Relaxed point defects in ScCrTeO6 (P321)

Each is one defect in a periodic cell, named by the atoms that it adds and removes. Nearby atoms may have rearranged, and its site needn't be the most stable one. Unless it was free, the lattice is the bulk crystal's, which may come from another functional.

One O vacancy (Cr9O53Sc9Te9, net moment 9 μB), relaxed in r2SCAN:
80
Lattice="4.3104 7.4658 -4.6712 -4.3112 7.4663 4.6713 17.2441 -14.9331 -4.6714" pbc="T T T"
O 20.19 -6.643 -8.293
Cr 18.921 -7.476 -7.005
Te 17.253 -4.977 -7.024
O 15.852 -5.794 -5.985
O 17.259 -3.367 -5.981
O 11.539 1.653 -5.983
O 17.476 -8.382 -5.9
O 14.203 -3.49 -5.938
O 13.151 -0.906 -5.938
O 15.895 -0.867 -5.746
Sc 15.693 -12.226 -4.651
Sc 16.034 -7.471 -4.688
Sc 11.381 -4.736 -4.661
Sc 15.685 -2.709 -4.703
Sc 11.751 -0.004 -4.675
O 12.863 -9.076 -3.616
O 14.342 -6.705 -3.617
O 11.56 -6.608 -3.622
O 8.478 -1.628 -3.587
O 10.03 0.72 -3.605
O 7.252 0.869 -3.613
O 4.254 5.85 -3.618
O 14.2 -11.466 -3.422
O 15.799 -9.094 -3.417
O 15.759 -4.374 -3.434
O 12.923 -4.107 -3.355
O 9.873 -3.989 -3.42
O 11.535 -1.674 -3.354
O 14.337 -1.7 -3.354
O 13.147 0.879 -3.395
O 11.44 3.076 -3.404
O 8.622 3.355 -3.368
O 5.606 3.463 -3.449
O 7.241 5.783 -3.376
Cr 14.303 -9.744 -2.36
Te 4.325 2.467 -2.427
Cr 5.651 5.186 -2.368
Cr 10.298 -7.467 -2.338
Cr 14.252 -5.191 -2.338
Te 8.617 -4.991 -2.344
Te 12.929 -2.489 -2.315
Cr 9.925 -2.292 -2.331
Cr 6.016 0.064 -2.258
Cr 9.936 2.265 -2.336
Te 8.633 4.97 -2.329
O 4.346 4.081 -1.362
O 10.029 -5.783 -1.317
O 5.606 -3.507 -1.267
O 8.612 -3.371 -1.308
O 11.439 -3.103 -1.272
O 2.941 1.701 -1.33
O 5.718 1.71 -1.326
O 1.278 3.992 -1.258
O 7.137 4.366 -1.279
O 1.424 9.162 -1.322
O 4.572 -0.824 -1.237
O 12.871 -5.877 -1.087
O 7.254 -0.864 -1.076
O 10.023 -0.739 -1.086
O 8.541 1.594 -1.065
O 4.234 9.039 -1.074
O 2.917 6.567 -1.029
O 5.707 6.687 -1.042
Sc 2.883 4.628 -0.123
Sc 2.804 10.261 -0.097
Sc 7.027 -2.751 -0.007
Sc 3.158 -0.021 -0.035
Te 8.613 -0.012 0.006
Te 4.283 7.456 0.014
O 1.428 0.731 1.057
O 0.245 8.317 1.249
O 5.728 -1.696 1.315
O 4.528 0.896 1.261
O 2.816 3.108 1.266
O -0.037 3.263 1.303
Te 0.142 5.056 2.185
Cr 1.299 2.273 2.331
O -1.372 4.432 3.308
O -2.875 6.721 3.595
Te -4.297 7.461 4.661
